Relaxed structures: amorphous Si57Ca43 oxynitride with 13% N

A learned potential made each cell by melting and quenching, and DFT then relaxed it at 0 K.

A cell of the glass, with its volume free (Ca17N8O51Si23), relaxed in r2SCAN+rVV10:
99
Lattice="11.0652 0 0 0 11.0652 0 0 0 11.0652" pbc="T T T"
O 6.762 3.466 0.068
Si 9.711 9.655 0.159
Si 7.953 2.34 0.35
O 4.893 0.173 0.424
O 9.447 2.946 0.544
O 3.238 3.135 0.643
Ca 3.94 8.444 0.837
Ca 8.294 6.619 0.991
Si 0.518 7.778 1.015
Ca 1.248 11.016 0.988
O 8.546 10.434 1.067
Si 11.001 2.59 1.205
O 10.837 9.213 1.289
Ca 5.056 2.343 1.39
O 0.453 4.05 1.647
O 10.639 6.646 1.642
O 7.333 1.727 1.713
O 1.912 8.093 1.845
N 10.993 1.313 2.255
O 7.496 5.381 2.613
Si 8.283 9.956 2.613
O 8.021 8.397 2.828
Si 7.187 1.41 3.323
Ca 0.413 5.443 3.332
O 3.922 8.367 3.293
O 7.045 10.792 3.279
Si 2.331 8.612 3.389
O 2.054 10.269 3.423
O 9.649 10.363 3.426
Si 10.219 0.855 3.612
N 5.73 2.122 3.705
N 8.74 1.746 4
Si 7.11 5.273 4.127
Ca 6.009 8.226 4.146
O 5.465 5.416 4.249
O 1.227 7.933 4.336
O 10.686 3.658 4.502
O 2.652 5.323 4.491
O 3.061 1.4 4.596
Ca 9.86 8.429 4.582
Si 1.952 0.118 4.815
N 0.316 0.772 4.94
Si 4.669 1.977 4.967
Si 9.265 3.049 4.98
Si 4.121 5.098 5.127
O 7.609 6.661 5.089
Ca 1.718 3.258 5.166
N 8.131 4.311 5.158
O 10.246 6.31 5.27
O 4.156 3.492 5.534
Si 8.834 5.753 5.807
O 8.547 9.693 5.934
O 5.137 1.093 6.214
Ca 1.354 6.776 6.229
O 5.159 8.658 6.166
O 2.29 10.465 6.191
O 9.591 2.282 6.415
Si 10.91 1.294 6.525
O 4.297 6.071 6.45
Ca 6.343 10.448 6.972
O 1.63 4.751 7.11
Si 4.425 7.62 7.134
N 1.138 2.084 7.277
Si 9.323 9.824 7.346
O 8.858 5.778 7.432
O 10.313 0.09 7.484
Ca 3.317 0.915 7.481
O 10.307 8.542 7.623
O 2.905 7.773 7.691
Si 0.974 3.592 8.055
O 5.498 7.362 8.386
O 8.086 9.888 8.431
N 10.56 3.877 8.733
Si 9.181 4.753 8.74
Ca 3.465 5.315 8.661
O 7.806 3.885 8.819
Ca 8.388 7.58 8.804
O 4.88 10.686 8.869
O 5.111 3.97 9.013
Ca 1.206 9.026 8.953
Ca 10.077 1.523 9.437
O 2.062 3.726 9.365
O 3.155 1.352 9.737
Si 6.486 4.253 9.701
O 9.263 5.796 9.982
Si 5.48 7.054 10.017
O 7.972 1.285 10.223
O 6.62 5.87 10.161
O 10.628 10.485 10.217
Si 3.972 11.037 10.177
Ca 6.849 10.406 10.377
O 4.01 6.645 10.479
O 2.792 9.944 10.513
Si 2.326 2.568 10.552
O 0.907 7.44 10.562
O 8.909 8.391 10.725
Ca 0.232 5.155 10.761
N 0.811 1.994 10.929
O 6.019 8.294 10.888

A cell of the glass, with its volume free (Ca18N8O54Si24), relaxed in r2SCAN+rVV10:
104
Lattice="11.1047 0 0 0 11.1047 0 0 0 11.1047" pbc="T T T"
Ca 5.009 5.172 0.231
O 1.382 3.84 0.266
N 6.576 8.496 0.323
O 2.086 11.05 0.409
Ca 10.87 10.28 0.459
O 7.742 4.806 0.594
Ca 1.996 6.708 0.564
Ca 10.273 4.011 0.773
O 6.51 2.267 0.852
Si 4.919 8.709 0.908
O 8.589 10.359 0.971
N 9.268 7.773 1.079
O 4.229 7.26 1.2
Si 7.942 8.918 1.315
Si 7.33 3.505 1.476
O 0.751 8.378 1.468
O 2.77 2.133 1.7
Si 1.816 0.785 1.825
Si 2.104 3.667 1.812
O 3.155 4.891 1.807
O 0.236 0.914 1.96
Ca 5.054 0.954 2.22
Si 10.611 7.697 2.19
N 4.962 9.718 2.222
O 8.676 3.13 2.311
O 6.276 4.354 2.529
O 10.832 6.099 2.565
N 0.835 3.675 2.882
O 2.541 0.005 3.039
N 7.479 8.661 2.954
Ca 8.511 5.487 3.073
Ca 3.479 6.643 3.453
Si 5.925 9.281 3.487
O 10.147 8.436 3.598
Ca 10.218 2.173 3.844
O 5.066 2.41 3.92
Si 0.432 5.011 3.864
Si 5.666 3.876 3.992
O 2.411 8.497 4.012
O 6.301 10.804 4.11
Si 8.617 8.509 4.222
Si 2.462 10.06 4.302
O 10.056 4.537 4.457
O 4.695 5.021 4.564
O 5.425 8.21 4.627
O 7.094 3.997 4.928
N 1.512 5.754 4.888
O 8.37 7.062 4.931
O 0.985 10.311 5.055
O 7.869 1.426 5.241
O 8.52 9.853 5.158
O 3.609 10.502 5.317
Si 7.325 10.972 5.397
Ca 6.224 6.35 5.607
Ca 1.009 7.881 5.717
Ca 4.621 1.246 5.778
O 10.64 1.242 6.057
Si 7.398 2.78 6.115
Ca 9.178 5.346 6.338
Ca 2.989 4.702 6.438
Si 0.404 11.058 6.374
Ca 4.652 9.041 6.633
N 6.347 10.744 6.727
O 6.005 2.596 6.844
O 8.586 3.269 7.045
O 2.71 8.32 7.232
O 1.634 0.392 7.342
O 4.69 5.85 7.278
O 10.853 9.811 7.261
O 3.371 2.374 7.395
O 7.257 5.899 7.545
O 10.351 4.883 8.075
O 0.712 7.134 8.132
O 8.489 9.917 8.186
Si 2.469 1.372 8.257
Ca 10.307 2.361 8.253
Si 5.863 5.608 8.345
Si 6.948 10.426 8.254
Si 2.106 7.953 8.665
O 6.24 8.971 8.694
Si 10.01 9.984 8.669
O 1.64 4.77 8.92
Si 0.287 5.744 8.928
Ca 5.31 2.275 9.004
O 3.418 0.435 9.247
O 1.488 2.241 9.249
O 6.73 0.492 9.326
O 6.086 4.296 9.253
Ca 8.353 4.689 9.423
O 10.277 0.24 9.475
O 1.818 9.404 9.498
O 5.694 6.687 9.617
O 2.805 7.018 9.727
O 8.239 7.257 9.728
O 10.266 8.794 9.791
Si 2.153 3.604 9.941
Si 6.726 7.911 9.854
O 9.384 2.904 10.207
O 3.706 3.525 10.192
Si 2.89 10.345 10.272
N 10.722 6.114 10.446
Si 9.677 7.427 10.531
Ca 8.272 1.086 10.812
O 4.158 9.529 10.784

A cell of the glass, with its volume free (Ca18N8O52Si23), relaxed in r2SCAN+rVV10:
101
Lattice="11.1382 0 0 0 11.1382 0 0 0 11.1382" pbc="T T T"
O 5.877 11.081 0.016
O 5.942 3.619 0.156
Si 7.366 10.95 0.614
Ca 1.8 5.257 0.735
O 10.532 1.427 0.834
O 10.353 9.463 0.814
O 3.467 3.164 0.936
Si 4.963 7.017 0.908
O 4.185 5.574 0.961
O 0.561 7.21 1.108
Si 10.45 3.065 1.152
Si 4.784 4.052 1.175
Si 7.74 7.753 1.244
O 7.524 9.41 1.299
O 3.872 8.069 1.442
O 9.015 3.566 1.621
Si 10.586 8.18 1.747
N 6.365 7.041 1.781
Ca 2.463 1.464 2.001
O 9.132 7.405 2.034
O 7.435 0.691 2.059
O 0.568 3.408 2.162
Ca 5.457 9.23 2.617
Ca 10.1 10.904 2.639
O 5.272 4.113 2.748
Ca 2.155 8.68 2.778
O 2.057 5.329 3.062
O 11.004 8.781 3.196
O 0.775 0.849 3.43
O 3.576 10.362 3.383
Si 0.802 4.445 3.482
Si 7.087 0.843 3.638
N 4.218 1.773 3.661
O 10.562 5.125 3.839
Ca 8.575 4.043 3.869
Si 5.206 3.049 4.019
Ca 4.006 5.898 3.965
O 6.821 2.409 4.059
O 5.372 7.676 4.247
Ca 9.713 7.156 4.344
O 8.418 0.113 4.364
Si 4.281 0.281 4.403
O 7.649 5.998 4.434
N 6.015 10.903 4.487
Si 0.377 1.868 4.589
O 1.265 3.292 4.612
O 9.965 2.243 4.672
O 2.666 7.804 4.752
Si 6.751 7.208 4.989
N 7.777 8.597 5.148
O 4.872 4.029 5.256
Si 7.47 10.215 5.355
O 1.283 9.872 5.835
N 0.12 7.558 5.924
N 3.591 0.216 6.007
Si 1.626 8.232 5.951
O 0.888 1.263 6.071
Ca 4.469 8.568 6.129
Si 1.924 0.031 6.492
O 6.174 6.868 6.502
Ca 9.185 1.519 6.667
O 9.587 5.743 6.745
Ca 1.999 3.248 6.823
O 7.779 10.795 6.842
O 8.007 3.545 6.921
Si 10.976 6.627 7.231
Ca 5.791 4.729 7.264
O 2.573 8.068 7.272
O 10.629 3.331 7.434
Ca 8.371 7.816 7.358
Si 9.287 4.321 7.47
O 1.068 5.573 7.482
Si 4.051 0.181 7.711
O 3.474 4.689 7.976
O 4.719 9.872 8.028
N 2.328 0.27 8.16
O 5.001 1.301 8.36
O 10.385 7.4 8.511
Si 2.131 5.211 8.691
O 7.045 8.508 8.906
Ca 6.711 10.711 8.894
O 6.967 5.747 9.005
O 1.341 3.759 9.114
O 9.481 4.515 9.112
Ca 3.559 8.163 9.237
Si 10.824 3.469 9.291
O 10.154 1.968 9.413
Si 6.816 7.166 9.724
Si 1.805 11.009 9.806
O 2.167 6.299 9.853
O 0.129 10.942 9.877
O 2.165 9.479 10.141
Ca 0.257 8.367 10.187
O 5.318 7.275 10.435
Si 10.049 0.727 10.497
Ca 4.578 1.759 10.534
N 8.49 0.178 10.58
O 2.476 0.867 10.87
Ca 7.943 4.616 10.914
O 8.026 7.137 10.876
O 10.934 3.866 10.959

A cell of the glass, with its volume free (Ca18N8O54Si24), relaxed in r2SCAN+rVV10:
104
Lattice="11.2188 0 0 0 11.2188 0 0 0 11.2188" pbc="T T T"
O 1.076 0.847 0.162
O 9.76 9.404 0.389
Ca 4.848 4.233 0.527
Ca 0.914 9.806 0.646
Si 4.953 10.064 0.62
O 6.922 5.356 0.741
Si 0.048 1.874 0.851
Ca 3.169 1.225 1.014
O 9.737 1.543 1.187
O 0.424 6.437 1.212
O 3.436 9.997 1.226
Ca 7.982 3.028 1.405
Ca 6.611 7.46 1.661
O 3.124 3.351 1.998
O 5.946 10.004 1.982
Ca 9.054 10.785 2.081
Ca 2.493 5.766 2.17
O 4.748 6.093 2.214
O 7.13 1.191 2.265
O 0.719 2.212 2.329
O 0.118 10.597 2.631
Si 6.153 0.17 2.974
Si 1.905 3.107 3.031
Ca 10.587 6.119 3.106
O 2.349 7.705 3.234
O 4.64 0.476 3.447
O 9.084 4.346 3.435
O 1.113 4.496 3.388
Ca 3.867 9.381 3.404
O 6.65 5.287 3.838
Si 5.211 6.087 3.794
N 9.735 9.097 4.127
Si 11.076 10.109 4.143
O 7.096 10.665 4.081
O 5.346 7.651 4.207
O 2.219 2.429 4.443
Ca 10.55 2.551 4.361
Si 8.13 5.129 4.532
O 8.58 6.762 4.473
Si 1.616 7.804 4.664
O 4.25 5.162 4.755
O 1.202 9.387 4.795
O 0.527 6.667 4.973
O 10.823 0.249 5.087
Si 8.9 8.21 5.243
Ca 4.056 1.621 5.482
Ca 1.959 4.537 5.574
O 5.875 3.109 5.669
Si 7.361 10.714 5.69
O 2.804 7.609 5.825
O 7.607 9.045 5.927
O 8.453 4.561 5.993
Si 4.97 4.367 6.13
N 8.431 0.668 6.201
O 11.184 3.591 6.269
O 5.849 11.039 6.289
Si 10.027 0.288 6.607
O 9.646 7.621 6.636
Ca 5.205 8.006 6.631
O 3.653 3.665 6.771
Ca 10.341 5.518 7.036
N 5.668 5.609 7.03
Ca 7.501 2.657 7.161
Si 2.169 7.23 7.321
O 10.027 10.02 7.255
O 3.673 0.42 7.461
O 1.714 5.707 7.451
N 10.912 1.201 7.654
Si 0.005 2.794 7.71
Si 10.445 8.58 7.718
Si 5.221 0.156 7.826
N 0.871 8.294 7.766
N 3.257 7.871 8.453
O 5.482 9.872 8.478
O 1.332 3.057 8.558
Si 6.071 5.861 8.611
N 6.003 1.377 8.663
O 10.058 3.681 8.652
O 6.255 7.516 8.726
Ca 1.931 0.917 8.882
Ca 3.07 4.265 8.871
Si 1.904 8.709 9.094
O 7.542 5.368 9.217
O 9.925 8.155 9.195
Si 6.257 8.939 9.545
O 4.976 5.389 9.721
O 1.914 10.138 9.74
O 7.774 9.451 9.803
O 0.071 5.586 9.88
Si 10.512 4.178 10.148
Si 5.428 1.73 10.195
O 3.895 2.392 10.322
Si 9.018 8.617 10.447
Ca 3.902 7.178 10.488
O 1.452 7.828 10.493
Si 7.96 5.62 10.776
O 9.174 4.554 11.021
Si 1.049 6.304 10.975
N 5.494 8.707 11.026
O 5.112 0.304 11.132
O 6.346 2.692 11.113
O 0.115 3.236 11.142
O 2.485 5.521 11.064
O 8.385 7.197 11.076

A cell of the glass, with its volume free (Ca18N8O54Si24), relaxed in r2SCAN+rVV10:
104
Lattice="11.0739 0 0 0 11.0739 0 0 0 11.0739" pbc="T T T"
O 10.765 6.382 0.01
O 4.239 2.695 0.116
O 7.621 1.945 0.177
O 0.359 9.055 0.185
O 2.202 7.225 0.397
Si 1.852 0.854 0.536
Si 7.801 3.621 0.603
O 6.393 4.664 0.633
O 7.993 8.233 0.553
N 3.172 11.037 1.026
O 1.838 2.446 1.055
O 9.273 4.086 1.183
O 2.985 4.835 1.228
Si 8.415 9.78 1.185
O 0.483 0.309 1.294
Si 3.293 3.182 1.329
Ca 5.604 1.062 1.603
Ca 9.221 6.347 1.557
Si 0.205 9.779 1.721
O 4.004 8.734 1.859
O 7.079 10.22 1.987
Ca 10.683 2.481 2.095
N 9.708 9.514 2.234
O 7.16 3.139 2.257
Si 2.995 9.928 2.312
Ca 6.001 8.103 2.547
O 4.051 2.903 2.71
N 1.471 9.243 2.733
Ca 5.572 4.786 2.821
Ca 2.658 6.943 2.769
O 7.385 6.23 2.915
O 9.01 1.395 3.18
O 0.839 3.842 3.266
Si 7.662 2.193 3.495
O 4.617 6.598 3.583
O 9.843 6.552 3.709
O 3.727 10.682 3.659
O 6.359 1.284 3.835
Ca 8.46 10.498 4.139
Si 8.324 6.524 4.202
Ca 0.016 8.196 4.633
O 5.786 9.257 4.593
Si 1.131 4.496 4.668
O 1.868 5.955 4.655
O 7.954 8.064 4.677
Ca 4.364 2.181 4.764
O 8.012 3.048 4.867
Si 4.403 10.007 4.956
O 5.549 4.172 5.141
O 7.867 5.557 5.451
O 10.32 10.221 5.46
O 2.116 3.411 5.582
O 10.809 4.541 5.595
O 3.499 8.836 5.646
Si 7.077 4.116 5.666
Ca 4.226 6.308 5.668
Si 6.829 8.604 5.763
O 1.287 0.898 5.854
O 4.639 0.139 6.027
O 7.494 9.895 6.408
Si 0.348 10.771 6.491
O 10.09 7.092 6.576
O 6.145 7.447 6.62
Si 1.725 2.259 6.692
O 1.208 9.265 6.654
Si 10.659 5.601 6.833
Si 2.761 8.97 7.134
O 3.279 1.854 7.224
O 7.271 3.792 7.216
Ca 9.377 2.673 7.324
O 1.131 5.711 7.326
Si 4.085 0.417 7.602
O 3.003 7.417 7.687
Ca 7.787 6.099 7.846
N 10.879 0.052 8.036
N 0.824 2.635 8.042
O 9.749 4.894 7.963
Ca 10.196 8.833 8.079
N 3.385 10.092 8.169
Ca 6.94 10.441 8.439
Si 1.916 6.453 8.48
O 5.248 0.953 8.552
O 8.133 1.197 8.779
O 8.234 8.383 8.914
Si 0.349 1.301 9.059
Ca 6.494 2.762 9.064
Ca 3.167 3.111 9.246
O 5.193 4.578 9.206
O 0.957 7.649 9.175
N 2.405 5.328 9.599
O 6.856 6.571 9.933
O 1.743 0.961 9.975
O 8.076 4.073 10.056
Ca 10.349 4.292 10.09
O 5.999 9.145 10.13
N 10.295 1.882 10.213
Si 7.245 8.142 10.155
Si 8.785 1.166 10.283
Si 5.779 5.442 10.402
Ca 3.844 9.292 10.542
Si 0.706 7.557 10.81
O 8.665 10.688 10.885
Si 3.043 5.864 11.02
O 4.585 6.417 11.038

A cell of the glass, with its volume free (Ca18N8O54Si24), relaxed in r2SCAN+rVV10:
104
Lattice="11.1397 0 0 0 11.1397 0 0 0 11.1397" pbc="T T T"
O 8.311 2.547 0.028
O 0.731 5.34 0.158
O 4.092 5.378 0.173
Ca 10.326 3.705 0.34
Si 1.148 10.731 0.323
Ca 9.376 0.531 0.371
Si 10.177 8.772 0.499
Ca 3.544 3.084 0.609
N 2.478 9.696 0.829
Ca 7.525 7.478 1.044
Si 1.831 8.062 1.05
O 5.855 3.22 1.157
O 9.1 9.598 1.398
N 0.401 0.495 1.477
O 1.505 3.084 1.465
Si 4.048 6.209 1.55
O 0.259 8.244 1.567
O 5.157 7.438 1.712
N 2.556 6.879 1.998
Si 1.422 1.62 2.196
N 3.011 1 2.349
O 7.221 5.065 2.441
Si 3.133 10.419 2.354
Ca 0.934 5.083 2.472
Si 5.901 4.074 2.56
O 4.545 5.02 2.622
O 4.729 9.935 2.578
O 9.125 1.262 2.714
N 9.836 4.021 2.744
Si 5.327 8.443 3.073
Si 8.625 5.035 3.324
N 6.971 8.448 3.308
Si 9.97 2.439 3.382
O 9.032 6.637 3.362
O 2.2 9.684 3.444
Ca 7.788 10.713 3.362
O 0.461 2.003 3.541
Ca 11.121 10.107 3.588
O 5.829 3.15 3.845
Si 8.31 7.938 4.167
Ca 2.309 7.57 4.266
Ca 4.077 1.644 4.39
O 4.506 7.971 4.361
O 9.225 9.235 4.352
O 8.142 4.587 4.846
O 0.996 5.473 4.768
O 2.867 3.471 4.871
O 9.707 2.477 5.027
O 7.35 0.268 5.496
O 0.652 8.296 5.465
Si 2.218 4.766 5.553
O 2.631 0.623 5.739
O 8.197 7.3 5.713
Ca 0.769 1.961 5.792
Ca 5.215 4.281 5.819
Si 8.863 3.565 5.895
O 3.338 5.891 5.887
O 10.98 10.862 5.917
O 5.297 2.007 6.308
Si 6.739 1.342 6.49
Ca 4.607 7.584 6.498
Ca 10.668 6.542 6.607
Si 0.336 9.444 6.56
O 7.74 2.679 6.721
O 1.59 4.144 7.023
O 9.752 4.273 6.99
O 6.272 6.007 7.072
Si 2.467 0.088 7.218
Si 7.536 7 7.161
Ca 8.725 10.229 7.208
O 1.794 9.725 7.395
O 10.349 8.814 7.512
O 6.905 8.461 7.693
O 1.3 1.157 7.854
O 4.12 4.056 7.942
O 6.684 0.645 7.991
O 3.721 0.07 8.199
O 8.741 6.627 8.15
Si 2.579 4.2 8.323
Ca 4.806 1.992 8.588
O 4.525 7.891 8.702
Ca 8.695 3.268 8.884
O 11.117 6.415 8.977
O 2.383 5.587 9.109
Si 6.025 8.346 9.14
Si 1.154 1.719 9.371
O 2.301 2.952 9.418
Ca 5.245 5.533 9.404
Si 6.791 0.081 9.604
Si 9.548 6.462 9.614
Ca 3.215 9.503 9.576
O 8.358 10.889 9.612
O 6.383 3.591 9.683
O 5.874 9.842 9.714
O 10.828 2.182 9.773
O 9.168 4.986 10.102
Si 1.2 6.205 10.056
O 6.608 7.241 10.115
O 1.836 0.534 10.282
N 5.986 1.146 10.602
O 1.818 7.647 10.561
O 11.089 9.866 10.731
N 9.43 7.575 10.817
Si 6.706 2.62 10.971
